Relaxed crystal structures

KCuH2 (I4/mcm), relaxed in r2SCAN:
{"group": "I4/mcm", "cell": {"a": 6.02, "c": 6.905}, "sites": [["K", "4a", 0, 0, 0.25], ["Cu", "4d", 0, 0.5, 0], ["H", "8h", 0.1806, 0.6806, 0]]}

CsAgH2 (Immm), relaxed in r2SCAN:
{"group": "Immm", "cell": {"a": 6.382, "b": 10.83, "c": 5.275}, "sites": [["Cs", "4g", 0, 0.3205, 0], ["Ag", "4i", 0, 0, 0.2498], ["H", "4e", 0.2194, 0, 0], ["H", "4h", 0, 0.1302, 0.5]]}

CsAg2H3 (P6/mmm), relaxed in r2SCAN:
{"group": "P6/mmm", "cell": {"a": 6.107, "c": 3.826}, "sites": [["Cs", "1b", 0, 0, 0.5], ["Ag", "2c", "1/3", "2/3", 0], ["H", "3f", 0.5, 0, 0]]}

CsAgCdH4 (F-43m), relaxed in r2SCAN:
{"group": "F-43m", "cell": {"a": 8.474}, "sites": [["Ag", "4a", 0, 0, 0], ["Cd", "4c", 0.25, 0.25, 0.25], ["Cs", "4d", 0.75, 0.75, 0.75], ["H", "16e", 0.1241, 0.1241, 0.1241]]}

KCuH2 (Immm), relaxed in r2SCAN:
{"group": "Immm", "cell": {"a": 5.663, "b": 9.592, "c": 4.626}, "sites": [["K", "4g", 0, 0.3223, 0], ["Cu", "4i", 0, 0, 0.2498], ["H", "4e", 0.22, 0, 0], ["H", "4h", 0, 0.1303, 0.5]]}

RbAgH2 (Immm), relaxed in r2SCAN:
{"group": "Immm", "cell": {"a": 6.07, "b": 10.299, "c": 5.248}, "sites": [["Rb", "4g", 0, 0.3201, 0], ["Ag", "4i", 0, 0, 0.2499], ["H", "4e", 0.2295, 0, 0], ["H", "4h", 0, 0.137, 0.5]]}

CsAgH2 (P4/mmm), relaxed in r2SCAN:
{"group": "P4/mmm", "cell": {"a": 4.014, "c": 6.009}, "sites": [["Ag", "1a", 0, 0, 0], ["Cs", "1d", 0.5, 0.5, 0.5], ["H", "2g", 0, 0, 0.2789]]}
